Relaxed crystal structures

Cs5Pb2F9 (R32), relaxed in r2SCAN:
{"group": "R32", "cell": {"a": 7.021, "c": 29.567}, "sites": [["Cs", "3a", 0, 0, 0], ["Cs", "6c", 0, 0, 0.4099], ["Cs", "6c", 0, 0, 0.1528], ["Pb", "6c", 0, 0, 0.2831], ["F", "9d", 0.5787, 0, 0], ["F", "18f", 0.7212, 0.6236, 0.0984]]}

Fr5Pb2F9 (R32), relaxed in r2SCAN:
{"group": "R32", "cell": {"a": 7.112, "c": 30.035}, "sites": [["Fr", "3a", 0, 0, 0], ["Fr", "6c", 0, 0, 0.4107], ["Fr", "6c", 0, 0, 0.1528], ["Pb", "6c", 0, 0, 0.2841], ["F", "9d", 0.5687, 0, 0], ["F", "18f", 0.7315, 0.6238, 0.0965]]}

Cs3PbF5 (P63mc), relaxed in r2SCAN:
{"group": "P6_3mc", "cell": {"a": 9.6, "c": 6.342}, "sites": [["Cs", "6c", 0.1492, 0.8508, 0], ["Pb", "2b", "1/3", "2/3", 0.4941], ["F", "2a", 0, 0, 0.2569], ["F", "2b", "1/3", "2/3", 0.8354], ["F", "6c", 0.1958, 0.8042, 0.5293]]}

Fr2PbF4 (Fd-3m), relaxed in r2SCAN:
{"group": "Fd-3m", "origin": 2, "cell": {"a": 11.722}, "sites": [["Fr", "16c", 0, 0, 0], ["Pb", "8b", 0.375, 0.375, 0.375], ["F", "32e", 0.2602, 0.2602, 0.2602]]}

Fr5Pb2F9 (I4/mmm), relaxed in r2SCAN:
{"group": "I4/mmm", "cell": {"a": 4.779, "c": 37.122}, "sites": [["Fr", "2b", 0, 0, 0.5], ["Fr", "4e", 0, 0, 0.3714], ["Fr", "4e", 0, 0, 0.211], ["Pb", "4e", 0, 0, 0.0669], ["F", "2a", 0, 0, 0], ["F", "8g", 0, 0.5, 0.0679], ["F", "4e", 0, 0, 0.1317], ["F", "4e", 0, 0, 0.2905]]}

Fr5Pb2F9 (I4/mmm), relaxed in r2SCAN:
{"group": "I4/mmm", "cell": {"a": 4.792, "c": 36.723}, "sites": [["Fr", "2a", 0, 0, 0], ["Fr", "4e", 0, 0, 0.4182], ["Fr", "4e", 0, 0, 0.2931], ["Pb", "4e", 0, 0, 0.1453], ["F", "2b", 0, 0, 0.5], ["F", "8g", 0, 0.5, 0.1424], ["F", "4e", 0, 0, 0.0799], ["F", "4e", 0, 0, 0.2131]]}
